Relaxed surfaces of RbTeTaO6 (Imma)

Miller indices refer to the conventional cell with roughly a = 7.3 Å, b = 7.2 Å, c = 10.3 Å. A slab's termination, or an adsorbate's site, needn't be the most stable one. Unless it was free, the lattice is the bulk crystal's, which may come from another functional.

A (001) slab (48 O, 8 Rb, 8 Ta and 8 Te atoms), relaxed in r2SCAN with the first 24 atoms held:
72
Lattice="10.2832 0 0 0.1584 10.2819 0 0 0 25.6602" pbc="T T F"
O 9.018 1.285 11.112
O 3.955 6.426 11.112
Te 0 0 11.84
Te 7.752 2.57 11.84
Te 5.221 5.141 11.84
Te 2.69 7.711 11.84
O 6.486 3.856 12.568
O 1.424 8.997 12.568
O 0.699 1.241 13.097
Rb 3.876 1.285 13.093
O 7.053 1.33 13.097
O 9.003 3.25 13.097
O 3.97 4.462 13.097
O 5.919 6.382 13.097
Rb 9.097 6.426 13.093
O 1.991 6.471 13.097
O 3.941 8.391 13.097
O 9.19 9.603 13.097
O 1.345 3.856 13.746
O 6.566 8.997 13.746
Ta 7.712 0 14.411
Ta 0.04 2.57 14.411
Ta 2.65 5.141 14.411
Ta 5.26 7.711 14.411
O 0.782 3.197 7.56
O 4.086 3.31 7.846
O 1.657 1.2 7.853
Rb 4.152 6.18 8.038
O 6.904 6.29 7.979
O 9.287 8.71 7.954
Rb 8.569 1.14 8.135
O 1.633 2.515 8.206
O 4.478 10.145 8.166
O 5.405 0.723 8.274
O 1.707 8.838 8.547
O 6.739 3.631 8.589
Ta 5.087 2.631 9.17
Ta 7.645 5.251 9.202
O 9.431 6.17 9.246
Ta 10.315 7.935 9.152
Ta 2.824 10.25 9.328
O 3.625 1.515 9.959
O 1.209 0.593 10.518
O 4.564 4.01 10.495
O 6.482 1.863 10.618
O 8.476 3.845 10.626
O 6.54 5.898 10.634
O 1.466 7.086 10.568
O 3.486 9.024 10.649
O 9.671 8.981 10.626
Rb 6.518 9.164 10.726
Rb 1.191 4.071 10.837
O 9.028 1.275 15.003
O 3.952 6.428 15.001
Rb 6.493 3.841 15.361
Rb 1.424 9.002 15.373
O 1.33 1.823 15.741
O 3.374 3.856 15.747
O 1.368 5.885 15.743
O 6.534 6.966 15.745
O 4.537 9.004 15.744
O 8.601 8.98 15.739
O 6.447 0.737 15.758
O 9.604 3.847 15.756
O 3.897 1.296 15.885
O 9.085 6.404 15.872
Te 5.109 0.034 16.899
Te 2.654 2.531 16.893
Te 10.326 5.176 16.895
Te 7.872 7.665 16.889
O 1.349 3.857 17.591
O 6.569 8.987 17.591

A (211) slab (48 O, 8 Rb, 8 Ta and 8 Te atoms), relaxed in r2SCAN with the first 29 atoms held:
72
Lattice="7.272 0 0 -3.5778 12.0082 0 0 0 27.6101" pbc="T T F"
O 5.087 1.999 11.421
O 2.299 2.009 11.466
O 5.076 6.325 12.217
O 0.129 7.86 12.209
O 2.283 6.33 12.263
Rb -3.513 11.999 12.422
O 3.688 4.124 12.638
Ta 3.692 2.15 12.821
Ta -1.733 8.154 12.821
Te 1.903 8.154 12.821
O 3.696 0.177 13.004
Rb 0.047 4.31 13.22
O 3.677 8.449 13.433
O -1.27 9.984 13.426
O 1.523 9.979 13.379
O 2.297 2.301 14.221
O 5.085 2.291 14.177
Te 0.113 10.873 14.378
O 1.508 7.436 14.535
O -1.28 7.446 14.579
O 0.128 1.288 15.323
O 1.497 11.761 15.33
O -1.296 11.767 15.377
Rb 3.758 5.427 15.536
O 0.109 9.56 15.751
Te 1.902 1.583 15.935
Ta 5.538 1.583 15.935
Ta 0.113 7.587 15.935
O 0.117 5.613 16.118
O 0.709 3.336 8.247
O -0.639 3.771 8.253
Te -3.416 11.674 8.429
O 2.248 8.676 8.451
O -2.432 9.91 8.557
O 5.949 1.128 8.833
O 3.759 2.618 9.099
O 1.57 0.726 9.162
Rb 0.477 6.485 9.164
Ta 1.876 2.662 9.707
Te 5.616 2.736 9.73
Ta 3.551 8.856 9.652
O 3.716 6.835 9.891
Rb 0.153 10.685 9.952
O 3.109 10.923 9.986
O 2.306 4.541 10.313
O 5.2 4.568 10.318
O 0.072 2.81 10.604
Te 3.717 5.467 11.2
O -2.191 8.87 11.161
O 2.246 8.907 11.166
Rb 3.725 9.798 15.848
O 3.688 1.891 16.565
O 1.53 3.344 16.63
O 6.071 3.333 16.758
O 1.627 7.758 17.255
O -1.281 7.807 17.404
Te 0.181 4.392 17.592
O 1.589 0.78 17.708
O 5.846 0.733 17.807
O 1.635 5.212 18.405
O -1.311 5.289 18.541
Rb 0.153 10.638 18.697
Ta 0.082 1.204 18.813
Rb 3.763 3.506 18.978
Ta 2.024 7.312 19.011
O 0.131 3.097 19.074
O 3.879 6.547 19.117
Te -1.541 7.158 19.135
O 2.259 8.938 19.617
O 0.249 7.015 19.803
O -1.863 8.657 20.056
O 0.169 0.383 20.339

A (013) slab (48 O, 8 Rb, 8 Ta and 8 Te atoms), relaxed in r2SCAN with the first 29 atoms held:
72
Lattice="7.3271 0 0 -3.6635 11.9823 0 0 0 27.5822" pbc="T T F"
O -2.295 8.908 11.533
O 2.295 8.908 11.533
O 0 3.018 12.238
O 2.295 4.57 12.257
O 5.032 4.57 12.257
Rb 0 10.891 12.481
O 3.664 6.782 12.722
Ta 1.832 2.733 12.838
Ta 5.495 2.733 12.838
Te 3.664 8.724 12.838
O 3.664 10.665 12.955
Rb 0 6.557 13.196
O 1.368 0.895 13.42
O 5.959 0.895 13.42
O 3.664 2.447 13.439
O -2.295 8.54 14.143
O 2.295 8.54 14.143
Te 0 0 14.387
O 1.368 3.442 14.63
O 5.959 3.442 14.63
O 0 9.535 15.334
O -2.295 11.087 15.353
O 2.295 11.087 15.353
Rb 3.664 5.425 15.577
O 0 1.317 15.818
Te 0 3.258 15.935
Ta -1.832 9.25 15.935
Ta 1.832 9.25 15.935
O 0 5.2 16.052
O -0.711 7.337 8.292
O 0.711 7.337 8.292
Te 0 11.053 8.392
O 2.237 1.984 8.533
O 5.09 1.984 8.533
O -1.467 10.017 8.936
O 1.467 10.017 8.936
Rb 0 4.351 8.991
O 3.664 8.336 9.133
Te 3.664 2.135 9.673
Ta -1.802 8.166 9.742
Ta 1.802 8.166 9.742
O 3.664 4.119 9.84
Rb 0 0.49 9.871
O 3.664 0.077 9.967
O 2.255 6.359 10.359
O 5.072 6.359 10.359
O 0 8.233 10.552
O 2.35 2.028 11.153
O 4.977 2.028 11.153
Te 3.664 5.423 11.24
Rb 3.664 1.079 15.826
O 3.664 8.99 16.584
O -1.319 7.524 16.71
O 1.319 7.524 16.71
O 1.387 3.065 17.263
O 5.94 3.065 17.263
Te 0 6.397 17.589
O -1.447 10.125 17.852
O 1.447 10.125 17.852
Rb 0 0.112 18.538
O -1.43 5.588 18.468
O 1.43 5.588 18.468
Te 0 9.693 18.921
Rb 3.664 7.172 18.96
Ta 1.778 3.469 19.098
Ta 5.549 3.469 19.098
O 0 7.84 19.116
O 3.664 4.097 19.306
O 2.005 1.796 19.572
O 5.322 1.796 19.572
O 0 3.709 19.849
O 0 10.445 20.524

A (301) slab (60 O, 10 Rb, 10 Ta and 10 Te atoms), relaxed in r2SCAN with the first 35 atoms held:
90
Lattice="7.2151 0 0 3.6075 15.8569 0 0 0 27.6394" pbc="T T F"
Te 3.608 5.85 11.662
Te 7.215 5.85 11.662
Ta 5.411 13.778 11.662
O 5.411 6.558 11.83
O 9.019 8.999 12.41
O 4.001 14.949 12.416
O 6.821 14.949 12.416
Rb 5.411 9.634 12.561
O 4.001 4.31 12.703
O 6.821 4.31 12.703
Ta 5.411 2.925 12.85
O 4.001 1.54 12.997
O 6.821 1.54 12.997
Rb 9.019 12.072 13.14
O 3.214 6.757 13.284
O 7.609 6.757 13.284
O 5.411 12.708 13.29
O 9.019 15.149 13.87
Te 0 0 14.038
Te 3.608 0 14.038
Ta 1.804 7.928 14.038
O 1.804 0.708 14.206
O 5.411 3.149 14.786
O 3.214 9.099 14.793
O 7.609 9.099 14.793
Rb 1.804 3.784 14.937
O 4.001 14.317 15.079
O 6.821 14.317 15.079
Ta 5.411 12.932 15.226
O 4.001 11.547 15.374
O 6.821 11.547 15.374
Rb 5.411 6.222 15.516
O 4.001 0.907 15.66
O 6.821 0.907 15.66
O 1.804 6.858 15.667
O 5.367 14.849 7
O 7.068 12.365 7.917
Rb 10.043 15.713 7.887
O 4.516 3.382 8.049
O 4.322 12.664 8.162
Ta 6.125 14.102 8.445
O 7.464 15.298 8.646
O 7.032 2.542 8.722
Rb 5.328 7.677 8.798
O 8.017 9.601 8.843
Ta 5.707 3.584 9.414
Te 7.415 11.335 9.44
O 9.22 12.137 9.372
O 5.591 10.604 9.493
Te 3.827 11.543 9.498
O 3.313 9.785 9.845
O 6.852 5.111 9.958
O 5.029 14.691 9.966
Rb 2.414 1.847 10.083
O 4.131 5.014 10.07
Ta 8.881 8.823 10.546
O 6.752 12.869 10.464
O 3.063 7.42 10.633
O 7.527 7.491 10.653
O 5.271 2.581 10.934
O 7.845 10.532 11.101
O 4.082 12.25 11.188
O 1.788 5.162 11.518
O 5.4 9.223 16.239
Ta 5.453 2.135 16.393
Te 3.602 9.955 16.438
Te 7.204 9.996 16.455
O 9.03 10.673 16.572
O 6.628 3.886 16.764
O 3.032 5.319 16.842
O 5.677 13.301 17.147
O 3.912 2.927 17.348
Rb 8.694 13.422 17.325
O 3.205 8.344 17.439
Ta 1.801 6.947 17.535
O 7.678 8.404 17.485
Rb 1.505 0.242 17.726
O 6.708 10.885 18.006
O 6.336 1.92 18.134
O 7.544 5.819 18.133
O 3.967 10.721 18.131
Te 3.37 4.418 18.419
Te 6.944 3.899 18.627
Ta 5.08 12.27 18.648
O 1.938 3.432 19.035
O 3.737 13.449 19.01
O 2.834 6.156 19.129
O 5.063 4.635 19.196
Rb 5.395 8.106 19.265
O 5.994 12.356 20.194

A (110) slab (48 O, 8 Rb, 8 Ta and 8 Te atoms), relaxed in r2SCAN with the first 22 atoms held:
72
Lattice="10.2852 0 0 0 10.2832 0 0 0 26.2711" pbc="T T F"
Te 0 0 11.85
Ta 2.571 2.571 11.85
Te 5.143 5.142 11.85
Ta 7.714 7.712 11.85
O 3.885 3.89 12.53
O 9.028 9.032 12.53
O 3.236 1.266 13.136
Rb 6.396 1.266 13.136
O 9.557 1.266 13.136
O 6.4 4.443 13.091
Rb 1.253 6.407 13.136
O 4.415 6.407 13.136
O 8.379 6.407 13.136
O 1.258 9.585 13.091
O 1.258 3.23 13.18
O 6.4 8.371 13.18
O 9.028 3.782 13.741
O 3.885 8.924 13.741
Te 0 2.531 14.421
Ta 7.714 5.102 14.421
Te 5.143 7.673 14.421
Ta 2.571 10.244 14.421
Rb 0.316 2.199 7.096
O 5.201 1.953 7.632
O 0.641 7.702 7.622
O 8.181 1.371 8.07
O 1.162 4.618 8.101
O 3.851 3.999 8.727
O 8.962 9.083 8.751
Te 5.036 2.594 9.29
Te 0.02 7.827 9.293
Ta 7.814 0.244 9.393
Ta 2.322 5.044 9.374
O 6.187 1.206 10.048
O 1.491 6.746 9.98
O 3.681 1.885 10.379
O 5.915 3.782 10.547
O 9.127 6.958 10.492
O 0.76 9.15 10.479
O 7.05 8.966 10.575
O 9.017 0.869 10.701
O 1.701 3.936 10.715
O 3.895 5.849 10.652
Rb 8.944 3.957 10.775
Rb 4.022 8.816 10.756
O 1.24 1.279 11.229
O 6.466 6.346 11.215
O 6.383 6.394 15.042
O 1.323 1.327 15.056
Rb 3.801 3.715 15.496
Rb 9.165 9.14 15.515
O 9.038 1.824 15.619
O 6.844 3.737 15.556
O 3.874 6.804 15.57
O 0.772 3.891 15.724
O 1.907 8.99 15.696
O 3.984 0.715 15.779
O 5.903 8.806 15.792
O 8.824 5.788 15.892
O 1.045 6.466 16.223
O 6.633 0.927 16.291
Ta 7.465 2.629 16.897
Ta 2.672 7.429 16.879
Te 10.179 5.079 16.981
Te 5.162 10.129 16.978
O 8.994 3.674 17.544
O 3.819 8.872 17.521
O 6.304 3.054 18.17
O 3.038 6.302 18.201
O 0.058 5.72 18.639
O 5.783 10.254 18.649
Rb 5.459 5.474 19.176
